Computed properties of HfN2O6F2 (P-3m1)

HfN2O6F2 was modelled from HfP2O6F2 (P-3m1; itself a constructed crystal) by replacing P by N.

We optimised the atoms and lattice with plane-wave HSE06+D3 in VASP, keeping the symmetry. For comparison we relaxed it with r2SCAN+D3(BJ) (our DFT code) and the machine-learned potential SevenNet-l3i5+D3(BJ).

Computing times, on virtual CPUs of a shared AMD EPYC server
Method | k-points | One run
HSE06+D3 (VASP) | 3×3×3 | not given
r2SCAN+D3(BJ) (our DFT code) | 6×6×5 | 22 s on 1 CPU
r2SCAN+rVV10 (VASP) | 6×6×5 | not given
TASK (VASP) | 6×6×5 | not given
RS-DDH (our DFT code) | 3×3×3 | 34 s on 1 CPU
HSE06+BSE (VASP) | 6×6×5 | not given
SevenNet-l3i5+D3(BJ) | n/a | under 1 s on 1 CPU
One run is the wall time to compute the 11-atom cell from scratch, at fixed geometry with those k-points, plus any analysis of its bands, orbitals and charges, which differs between methods. One run of RS-DDH (our DFT code) leaves out the run for its permittivity. Semilocal runs correct the energies, forces and stresses of HSE06+D3 (VASP) for a coarse k-mesh, and a single run's time leaves them out. The time of a method with +BSE in its name includes its semilocal bands and screening, but not the run whose gap it borrows.

A machine-learned potential finds that this structure, once disturbed, distorts and gains at least 13 meV per atom. HSE06+D3 (VASP): In tests on layered crystals, this functional mostly had a layer's own lattice within 1%, but put the layers 2 to 3% too far apart. The HSE06+D3 k-mesh is coarse, which can put its gap about 0.05 eV off.

{"space_group": "P-3m1 (No. 164)", "abc_angstrom": [5.029, 5.029, 5.984], "angles": [90, 90, 120], "sites": [["O", "6i", 0.1887, 0.3773, 0.1974], ["F", "2d", 0.3333, 0.6667, 0.4967], ["N", "2d", 0.3333, 0.6667, 0.2509], ["Hf", "1a", 0, 0, 0]]}

Band gap (eV): HSE06+D3 gives 4.97, r2SCAN+D3(BJ) gives 3.40
Formation energy (eV/atom): r2SCAN+D3(BJ) gives −1.019, SevenNet-l3i5+D3(BJ) gives −1.086
Volume per atom (Å³): HSE06+D3 gives 11.91, r2SCAN+D3(BJ) gives 11.70, SevenNet-l3i5+D3(BJ) gives 11.42
Harmonic-mean electron mass (m_e): r2SCAN+D3(BJ) gives 0.852

In HSE06+D3 the gap is direct; the valence edge is mainly O p; the conduction edge is mainly Hf d and N p. The hybrid RS-DDH in our DFT code disagrees on the band gap, giving 6.59 eV. Excitons were added by the Bethe-Salpeter equation (HSE06+BSE, in VASP), on r2SCAN bands moved rigidly to the gap of HSE06+D3. In tests, such excitons' binding energies lay 10 to 90% above those of published calculations. The ions are held still. In a polar crystal their screening weakens the real binding, at times severalfold if it is well under 1 eV. The equation's k-mesh and limited bands can put its refractive index 5% off, or 10% near the absorption edge. HSE06's gap is often 1 to 3 eV too narrow in a wide-gap crystal, and about 1 eV in a thin film, which puts the excitons too low by as much, and an index up to 15% too high. In HSE06+BSE, the lowest direct exciton's binding energy is 1.27 eV, the lowest bright exciton's energy is 4.03 eV and the mean refractive index at 589 nm is 1.83. The binding energy counts from the smallest direct gap, and that exciton is dark or weak.

At 0 K, HSE06+D3 finds it unstable, with imaginary vibration at the zone centre (down to 119i cm⁻¹).